Relaxed point defects in CuSiB6 (Cmce)

Each is one defect in a periodic cell, named by the atoms that it adds and removes. Nearby atoms may have rearranged, and its site needn't be the most stable one. Unless it was free, the lattice is the bulk crystal's, which may come from another functional.

Si in place of one B atom (B71Cu12Si13, charge +1), loosely relaxed in r2SCAN:
96
Lattice="6.2311 0 -8.3185 -3.1156 -5.4996 -8.3185 -3.1156 5.4996 -8.3185" pbc="T T T"
B -1.716 -0.854 -20.544
Si -0.026 -1.756 -19.95
B -2.199 0.419 -19.402
Cu 0.891 2.44 -19.43
B -1.096 0.347 -18.056
B 0.982 0.357 -18.051
B -0.048 -1.11 -17.917
Si -0.054 1.834 -17.153
B -1.477 -0.894 -16.876
B 1.402 -0.91 -16.887
B 1.689 -4.622 -16.361
B -4.81 0.87 -16.358
B -1.535 0.78 -16.326
B 1.436 0.758 -16.336
B -0.042 -1.718 -16.204
B 3.088 3.822 -16.226
Si -0.015 -3.748 -15.786
Si 3.067 1.754 -15.791
Si -3.148 1.801 -15.727
B 3.119 -4.38 -15.339
B -0.035 1.02 -15.299
B -5.275 -0.454 -15.221
B -1.022 -0.492 -15.197
B 0.943 -0.493 -15.209
B 2.146 5.077 -15.233
Cu -3.469 -2.178 -15.056
Cu 0.289 3.259 -15.065
Cu 3.26 -2.181 -15.03
Cu 0.068 -2.201 -14.055
Cu 2.868 3.291 -14.086
Cu -2.433 3.246 -13.964
B -2.19 -0.46 -13.859
B 2.116 -0.459 -13.873
B -4.116 -0.441 -13.869
B 4.065 -0.449 -13.875
B 0.94 5.051 -13.884
B -0.028 -4.407 -13.78
B 3.086 1.095 -13.779
B -3.146 1.101 -13.742
Si 3.057 -3.724 -13.312
Si -0.058 1.751 -13.341
B -3.144 -1.678 -12.9
B 3.093 -1.669 -12.881
B -0.031 3.807 -12.927
B 1.65 0.857 -12.756
B 4.529 0.885 -12.755
B 1.392 -4.651 -12.746
B -1.728 0.836 -12.731
B -4.585 0.863 -12.727
B -1.72 -0.866 -12.195
B -4.572 -0.846 -12.209
B 1.654 -0.844 -12.198
B 4.522 -0.819 -12.195
B -1.466 4.648 -12.246
B -0.034 -3.824 -12.058
B 3.079 1.716 -12.084
B -3.153 1.676 -12.014
Si -0.034 -1.78 -11.602
Si -3.152 3.738 -11.606
B -3.15 -1.103 -11.179
B 3.093 -1.004 -11.195
B -0.042 4.392 -11.213
B -1.007 -5.056 -11.087
B -4.1 0.417 -11.069
B -2.193 0.444 -11.066
B 2.097 0.507 -11.094
B 4.08 0.51 -11.084
Cu -3.742 -3.228 -10.964
Cu 0.308 2.24 -10.924
Cu -0.155 -3.341 -9.896
Cu 2.856 2.237 -9.89
Cu -2.596 2.279 -9.839
B -2.144 -5.031 -9.714
B -1.021 0.458 -9.728
B 0.892 0.481 -9.723
B 5.28 0.48 -9.72
B -0.049 -1.092 -9.61
B -3.106 4.434 -9.608
Si -3.145 -1.798 -9.184
Si 3.09 -1.483 -9.245
Si -0.033 3.718 -9.188
B -3.119 -3.812 -8.747
B -0.056 1.695 -8.741
B -1.471 -0.859 -8.583
B 1.36 -0.795 -8.596
B 4.812 -0.795 -8.583
B -1.694 4.659 -8.571
B -1.478 0.849 -8.061
B 1.379 0.882 -8.047
B -0.023 -1.664 -7.881
B -0.062 1.116 -7.03
B -1.006 -0.452 -6.915
B 0.914 -0.423 -6.924
B 2.112 -0.438 -5.59
Si -0.005 1.788 -5.018
B 1.659 0.857 -4.444

B in place of one Cu atom (B73Cu11Si12, charge +2), loosely relaxed in r2SCAN:
96
Lattice="6.2311 0 -8.3185 -3.1156 -5.4996 -8.3185 -3.1156 5.4996 -8.3185" pbc="T T T"
B -1.683 -0.855 -20.529
B 1.646 -0.876 -20.516
Si -0.051 -1.812 -19.894
B -2.144 0.475 -19.41
Cu 0.399 2.184 -19.213
B -1.006 0.492 -18.046
B 0.919 0.471 -18.023
B -0.05 -1.076 -17.922
B -0.026 1.71 -17.054
B -1.477 -0.813 -16.909
B 1.371 -0.794 -16.901
B 1.698 -4.701 -16.387
B -4.777 0.822 -16.368
B -1.474 0.895 -16.375
B 1.406 0.889 -16.35
B -0.041 -1.601 -16.198
B 3.115 3.794 -16.224
Si 3.124 1.793 -15.778
Si 0.049 -3.625 -15.675
B 2.19 -3.183 -15.71
Si -3.154 1.818 -15.747
B 3.156 -4.554 -15.346
B -0.049 1.134 -15.337
B -5.243 -0.507 -15.248
B -1.003 -0.425 -15.233
B 0.912 -0.39 -15.233
B 2.133 4.974 -15.235
Cu -2.478 -2.236 -15.113
Cu -0.391 3.305 -15.047
Cu 1.176 -2.301 -14.015
Cu 3.858 3.204 -13.966
B -4.091 -0.46 -13.874
B -2.166 -0.449 -13.862
B 2.174 -0.391 -13.919
B 4.106 -0.414 -13.904
B 0.98 5.043 -13.889
B 0.006 -4.42 -13.769
B -3.138 1.09 -13.766
B 3.138 1.119 -13.785
Si 3.088 -3.67 -13.408
Si 0.025 1.792 -13.323
B 3.138 -1.639 -12.989
B -3.115 -1.672 -12.892
B 0.002 3.835 -12.907
B 1.435 -4.645 -12.762
B -4.558 0.844 -12.752
B 1.705 0.872 -12.768
B 4.554 0.878 -12.753
B -1.686 0.862 -12.73
B -1.701 -0.842 -12.191
B 1.687 -0.833 -12.249
B 4.57 -0.831 -12.237
B -1.422 4.684 -12.222
B 0.003 -3.797 -12.063
B -3.128 1.69 -12.056
B 3.111 1.673 -12.026
Si -0.014 -1.771 -11.656
Si -3.085 3.751 -11.659
B -3.146 -1.09 -11.184
B 3.137 -1.117 -11.239
B -0.006 4.446 -11.196
B -0.966 -5.014 -11.095
B 2.168 0.436 -11.098
B -4.122 0.472 -11.066
B 4.088 0.452 -11.082
B -2.168 0.441 -11.048
Cu -0.65 2.29 -11.006
Cu -2.816 -3.182 -10.784
Cu 0.412 -3.264 -9.891
Cu -3.18 2.238 -9.91
B 0.979 0.436 -9.754
B 5.252 0.432 -9.76
B -2.142 -5.068 -9.739
B -0.956 0.438 -9.724
Cu 2.472 2.21 -9.697
B 0.018 -1.113 -9.604
B -3.13 4.418 -9.628
Si 3.124 -1.767 -9.212
Si -0.036 3.722 -9.21
Si -3.141 -1.722 -8.979
B -3.099 -3.869 -8.754
B 0.008 1.686 -8.8
B 1.45 -0.862 -8.589
B 4.797 -0.884 -8.6
B -1.404 -0.826 -8.55
B -1.684 4.641 -8.606
B 1.455 0.843 -8.111
B -1.407 0.876 -8.052
B 0.006 -1.652 -7.852
B 0.065 1.14 -7.054
B -0.902 -0.4 -6.906
B 1.015 -0.431 -6.918
Cu -0.829 -2.297 -5.624
B 2.154 -0.435 -5.566
Si 0.013 1.807 -5.028
B 1.691 0.888 -4.44

B in place of one Cu atom (B73Cu11Si12, charge -2), loosely relaxed in r2SCAN:
96
Lattice="6.2311 0 -8.3185 -3.1156 -5.4996 -8.3185 -3.1156 5.4996 -8.3185" pbc="T T T"
B -1.704 -0.887 -20.507
Si -0.015 -1.828 -19.899
B -2.172 0.435 -19.385
Cu 0.921 -3.101 -18.051
B -0.971 0.445 -18.058
B 0.988 0.435 -18.04
B 0.019 -1.084 -17.91
B -0.022 1.682 -17.124
B -1.452 -0.845 -16.924
B 1.409 -0.803 -16.846
Si 3.096 -1.854 -16.676
B 1.643 -4.704 -16.397
B -4.806 0.801 -16.388
B -1.464 0.882 -16.407
B 1.397 0.912 -16.362
B -0.033 -1.626 -16.163
B 3.098 3.821 -16.199
Si -0.009 -3.696 -15.758
Si -3.138 1.802 -15.779
Si 3.1 1.825 -15.76
B 3.086 -4.469 -15.375
B -0.066 1.155 -15.382
Cu -2.26 -2.352 -15.281
B -1.014 -0.388 -15.261
B -5.283 -0.463 -15.25
B 0.875 -0.359 -15.216
B 2.104 5.022 -15.235
Cu -0.683 3.297 -15.113
B 3.082 -2.65 -14.815
Cu 1.109 -2.347 -14.191
B -4.101 -0.423 -13.923
B -2.192 -0.411 -13.939
B 2.083 -0.373 -13.912
B 4.113 -0.378 -13.889
Cu 3.981 3.172 -13.95
B 0.984 5.029 -13.872
B 0.026 -4.416 -13.783
B -3.16 1.111 -13.796
B 3.111 1.126 -13.768
Si -0.034 1.821 -13.369
Si 3.13 -3.823 -13.272
B 3.104 -1.616 -13.057
B -3.107 -1.647 -13.022
B -0.019 3.832 -12.912
B -1.713 0.869 -12.781
B 1.667 0.906 -12.759
B 1.413 -4.674 -12.707
B -4.539 0.811 -12.728
B 4.54 0.887 -12.745
B -4.552 -0.89 -12.262
B -1.7 -0.836 -12.293
B 1.648 -0.825 -12.252
B 4.54 -0.849 -12.226
B -1.452 4.663 -12.221
B -0.031 -3.811 -12.068
B -3.136 1.662 -12.061
B 3.099 1.662 -11.997
Si -0.04 -1.775 -11.689
Si -3.126 3.699 -11.668
B -3.109 -1.159 -11.307
B 3.079 -1.144 -11.267
B -0.028 4.402 -11.191
B -0.986 -5.038 -11.1
B -4.066 0.383 -11.07
B -2.181 0.391 -11.102
B 2.111 0.442 -11.101
B 4.056 0.448 -11.087
Cu 2.461 -3.25 -10.942
Cu 0.109 2.157 -10.909
Cu -2.905 -2.921 -10.455
Cu -0.402 -3.231 -9.898
Cu -2.977 2.135 -9.931
B 5.241 0.409 -9.755
B -2.191 -5.062 -9.741
B -1.005 0.423 -9.743
B 0.967 0.442 -9.746
B -0.034 -1.098 -9.606
B -3.131 4.364 -9.631
Si 3.116 -1.793 -9.219
Si -0.04 3.724 -9.196
B 0.001 1.679 -8.778
B -3.144 -3.915 -8.71
B 1.43 -0.862 -8.599
B 4.788 -0.894 -8.61
B -1.435 -0.812 -8.551
B -1.712 4.635 -8.615
B -1.435 0.891 -8.063
B 1.442 0.863 -8.08
B -0.008 -1.642 -7.876
B 0.032 1.125 -7.041
B -0.907 -0.368 -6.906
B 0.988 -0.415 -6.935
Cu -1.129 -2.327 -5.946
B 2.158 -0.424 -5.566
Si 0.015 1.834 -5.032
B 1.681 0.872 -4.461

B in place of one Cu atom (B73Cu11Si12, charge +1, atomic moments summing to 0.7 μB), loosely relaxed in r2SCAN:
96
Lattice="6.2311 0 -8.3185 -3.1156 -5.4996 -8.3185 -3.1156 5.4996 -8.3185" pbc="T T T"
B 1.657 -0.87 -20.514
B -1.683 -0.849 -20.538
Si -0.045 -1.792 -19.908
B -2.147 0.476 -19.421
Cu 0.291 2.163 -19.19
B -1.007 0.501 -18.048
B 0.928 0.473 -18.023
B -0.049 -1.074 -17.919
B -0.019 1.719 -17.045
B -1.483 -0.806 -16.914
B 1.371 -0.79 -16.896
B 1.707 -4.699 -16.375
B -4.772 0.822 -16.368
B -1.474 0.905 -16.378
B 1.407 0.891 -16.344
B -0.052 -1.597 -16.193
B 3.117 3.799 -16.224
Si 3.126 1.797 -15.772
Si 0.035 -3.598 -15.677
B 2.192 -3.158 -15.682
Si -3.155 1.824 -15.744
B 3.159 -4.542 -15.334
B -0.051 1.139 -15.335
B -5.245 -0.502 -15.248
B -1.007 -0.411 -15.237
B 0.912 -0.386 -15.229
B 2.138 4.975 -15.233
Cu -2.501 -2.224 -15.123
Cu -0.475 3.296 -15.069
Cu 1.175 -2.294 -14.041
Cu 3.86 3.207 -13.955
B -4.091 -0.45 -13.866
B -2.167 -0.44 -13.861
B 2.178 -0.389 -13.924
B 4.111 -0.41 -13.9
B 0.981 5.045 -13.895
B 0.006 -4.42 -13.78
B -3.131 1.094 -13.763
B 3.14 1.118 -13.781
Si 3.11 -3.683 -13.424
Si 0.025 1.805 -13.322
B 3.154 -1.646 -12.99
B -3.11 -1.672 -12.901
B 0.006 3.838 -12.914
B 1.438 -4.637 -12.771
B 1.707 0.872 -12.772
B -4.561 0.845 -12.742
B -1.681 0.855 -12.727
B 4.557 0.878 -12.748
B 1.691 -0.843 -12.258
B -1.694 -0.849 -12.191
B 4.573 -0.83 -12.227
B -1.418 4.683 -12.222
B 0.003 -3.799 -12.067
B -3.124 1.686 -12.054
B 3.108 1.673 -12.022
Si -0.009 -1.783 -11.661
Si -3.078 3.756 -11.654
B -3.141 -1.113 -11.178
B 3.134 -1.124 -11.241
B -0.004 4.442 -11.199
B -0.959 -5.012 -11.094
B 2.159 0.424 -11.106
B -4.107 0.46 -11.062
B 4.087 0.455 -11.078
B -2.163 0.428 -11.05
Cu -0.637 2.264 -10.977
Cu -2.967 -3.239 -10.764
Cu 0.471 -3.257 -9.888
Cu -3.152 2.22 -9.923
B 0.977 0.435 -9.757
B 5.262 0.441 -9.75
Cu 2.579 2.168 -9.783
B -2.132 -5.058 -9.738
B -0.954 0.431 -9.721
B 0.021 -1.112 -9.606
B -3.121 4.42 -9.625
Si 3.129 -1.759 -9.199
Si -0.035 3.726 -9.22
Si -3.15 -1.726 -8.992
B 0.009 1.686 -8.797
B -3.095 -3.854 -8.718
B 1.45 -0.857 -8.593
B 4.801 -0.878 -8.599
B -1.409 -0.832 -8.557
B -1.684 4.644 -8.606
B -1.407 0.873 -8.053
B 1.468 0.853 -8.111
B 0.004 -1.65 -7.857
B 0.063 1.133 -7.058
B -0.906 -0.403 -6.908
B 1.012 -0.431 -6.927
Cu -0.863 -2.314 -5.591
B 2.158 -0.432 -5.568
Si 0.015 1.799 -5.025
B 1.694 0.886 -4.44

B in place of one Cu atom (B73Cu11Si12, charge -1, atomic moments summing to 0.7 μB), loosely relaxed in r2SCAN:
96
Lattice="6.2311 0 -8.3185 -3.1156 -5.4996 -8.3185 -3.1156 5.4996 -8.3185" pbc="T T T"
B -1.7 -0.881 -20.514
Si -0.019 -1.824 -19.907
B -2.171 0.443 -19.387
B -0.969 0.447 -18.056
Cu 0.884 -3.113 -18.043
B 0.986 0.436 -18.038
B 0.013 -1.084 -17.914
B -0.019 1.681 -17.112
B -1.456 -0.844 -16.923
B 1.408 -0.809 -16.853
B 1.644 -4.694 -16.399
B -4.807 0.81 -16.389
B -1.46 0.878 -16.4
B 1.402 0.906 -16.361
B -0.033 -1.63 -16.169
B 3.098 3.823 -16.199
Si -0.015 -3.697 -15.762
Si -3.138 1.811 -15.779
Si 3.1 1.826 -15.757
B 3.084 -4.472 -15.384
B -0.058 1.148 -15.373
Cu -2.256 -2.355 -15.287
B -5.284 -0.463 -15.251
B -1.013 -0.393 -15.258
B 0.883 -0.373 -15.221
B 2.108 5.022 -15.235
Cu -0.638 3.302 -15.106
B 3.087 -2.64 -14.836
Cu 1.043 -2.343 -14.131
B -4.101 -0.417 -13.928
B -2.192 -0.409 -13.939
B 2.095 -0.381 -13.914
B 4.1 -0.385 -13.894
Cu 3.976 3.188 -13.935
B 0.981 5.03 -13.878
B 0.018 -4.413 -13.783
B -3.161 1.114 -13.794
B 3.112 1.126 -13.774
Si -0.031 1.814 -13.364
Si 3.128 -3.831 -13.265
B -3.11 -1.644 -13.023
B 3.105 -1.622 -13.046
B -0.019 3.833 -12.917
B -1.713 0.875 -12.78
B 1.669 0.897 -12.757
B 1.402 -4.67 -12.717
B -4.535 0.813 -12.73
B 4.543 0.876 -12.749
B -4.557 -0.888 -12.265
B -1.702 -0.829 -12.293
B 1.655 -0.832 -12.253
B 4.545 -0.852 -12.23
B -1.449 4.669 -12.224
B -0.033 -3.809 -12.066
B -3.134 1.664 -12.059
B 3.101 1.661 -12.01
Si -0.047 -1.767 -11.694
Si -3.111 3.706 -11.664
B -3.113 -1.15 -11.306
B 3.084 -1.139 -11.249
B -0.021 4.407 -11.192
B -0.986 -5.038 -11.1
B -4.069 0.388 -11.068
B -2.181 0.397 -11.1
B 2.124 0.439 -11.097
B 4.053 0.445 -11.086
Cu 2.477 -3.249 -10.918
Cu 0.147 2.161 -10.907
Cu -2.899 -2.96 -10.523
Cu -0.404 -3.235 -9.905
Cu -2.985 2.141 -9.933
B 5.24 0.414 -9.759
B -2.191 -5.06 -9.744
B -1.008 0.423 -9.745
B 0.965 0.439 -9.745
B -0.03 -1.094 -9.61
B -3.135 4.372 -9.63
Si 3.119 -1.792 -9.209
Si -0.049 3.73 -9.199
B -0.004 1.679 -8.777
B -3.142 -3.906 -8.722
B 1.431 -0.863 -8.597
B 4.788 -0.886 -8.606
B -1.436 -0.818 -8.557
B -1.712 4.639 -8.613
Si -3.142 -1.853 -8.425
B -1.438 0.89 -8.067
B 1.432 0.856 -8.074
B -0.009 -1.648 -7.88
B 0.021 1.116 -7.038
B -0.914 -0.386 -6.917
B 0.981 -0.424 -6.933
Cu -1.083 -2.33 -5.837
B 2.153 -0.423 -5.57
Si 0.008 1.837 -5.036
B 1.674 0.875 -4.46

B in place of one Si atom (B73Cu12Si11, charge -1), loosely relaxed in r2SCAN:
96
Lattice="6.2311 0 -8.3185 -3.1156 -5.4996 -8.3185 -3.1156 5.4996 -8.3185" pbc="T T T"
B -1.692 -0.85 -20.519
B 1.628 -0.852 -20.538
Si -0.04 -1.798 -19.933
Cu 0.32 2.168 -19.48
B -2.132 0.475 -19.421
B 2.071 0.459 -19.414
B -0.988 0.451 -18.062
B 0.907 0.444 -18.041
B -0.033 -1.115 -17.916
B -0.03 1.676 -17.089
B -1.46 -0.856 -16.91
B 1.385 -0.853 -16.904
B 1.639 -4.638 -16.364
B 1.387 0.843 -16.375
B -1.464 0.85 -16.396
B -4.859 0.835 -16.337
B -0.043 -1.666 -16.177
B 3.073 3.806 -16.236
Si -3.175 1.747 -15.797
Si 3.085 1.747 -15.813
Si -0.036 -3.675 -15.726
B -0.043 1.1 -15.363
B 3.072 -4.451 -15.249
B -5.309 -0.473 -15.232
B 0.909 -0.458 -15.237
B -1.01 -0.445 -15.236
B 2.101 5.032 -15.231
Cu -3.07 -2.183 -15.039
Cu -0.064 3.336 -15.041
Cu 3.492 -2.436 -14.918
Cu 3.212 3.277 -14.088
B 2.101 -0.461 -13.912
B 4.039 -0.49 -13.894
B -4.156 -0.448 -13.884
B -2.195 -0.445 -13.887
B 0.958 5.031 -13.868
B 0.01 -4.422 -13.779
B -3.192 1.094 -13.772
B 3.08 1.065 -13.793
Cu 1.171 -2.564 -13.724
B 3.077 -3.794 -13.323
Si -0.041 1.767 -13.335
B 3.097 -1.78 -12.909
B -3.162 -1.675 -12.897
B -0.011 3.821 -12.88
B 1.523 -4.62 -12.8
B 1.65 0.84 -12.762
B 4.508 0.824 -12.775
B -4.707 0.888 -12.783
B -1.749 0.861 -12.752
B 1.65 -0.865 -12.234
B 4.518 -0.866 -12.223
B -1.739 -0.845 -12.211
B -1.438 4.674 -12.21
B 0.013 -3.809 -12.058
B -3.194 1.696 -12.08
B 3.08 1.66 -12.074
Si -0.065 -1.764 -11.646
Si -3.131 3.754 -11.641
B -3.163 -1.085 -11.181
B 3.083 -1.114 -11.209
B -0.015 4.439 -11.177
B -0.98 -5.024 -11.072
B 2.114 0.44 -11.088
B 4.046 0.427 -11.098
B -2.194 0.458 -11.079
Cu -2.783 -3.274 -10.869
Cu -0.184 2.215 -10.889
Cu 0.373 -3.263 -9.884
Cu -3.234 2.205 -9.934
Cu 3.47 2.163 -9.885
B -2.188 -5.039 -9.703
B -0.996 0.445 -9.733
B 0.962 0.454 -9.727
B 5.214 0.451 -9.721
B -0.01 -1.09 -9.622
B -3.158 4.418 -9.614
Si 3.095 -1.808 -9.232
Si -0.037 3.739 -9.173
Si -3.149 -1.767 -9.131
B -3.149 -3.816 -8.703
B -0.017 1.679 -8.744
B -1.451 -0.853 -8.594
B 1.422 -0.855 -8.593
B 4.756 -0.855 -8.587
B -1.726 4.645 -8.588
B -1.446 0.844 -8.057
B 1.418 0.861 -8.045
B -0.024 -1.688 -7.92
B -0.015 1.091 -7.031
B -0.989 -0.455 -6.926
B 0.961 -0.459 -6.916
Cu -0.075 -2.215 -5.783
B 2.135 -0.447 -5.562
Si -0.034 1.774 -5.004
B 1.687 0.883 -4.429
